Relaxed surfaces of MgS5ZnGa2 (P3m1)

Miller indices refer to the conventional cell with roughly a = 3.7 Å, c = 15.8 Å. A slab's termination, or an adsorbate's site, needn't be the most stable one. Unless it was free, the lattice is the bulk crystal's, which may come from another functional.

A (0001) slab (2 Ga, 1 Mg, 5 S and 1 Zn atoms), relaxed in r2SCAN with the first 3 atoms held:
9
Lattice="3.7416 0 0 -1.8708 3.2403 0 0 0 26.5206" pbc="T T F"
Mg 0 0 11.721
S 0 2.16 13.023
Zn 0 2.16 15.186
S 0 2.16 7.191
Ga 1.871 1.08 8.163
S 1.871 1.08 10.346
S 1.871 1.08 16.216
Ga 1.871 1.08 18.434
S 0 0 19.382
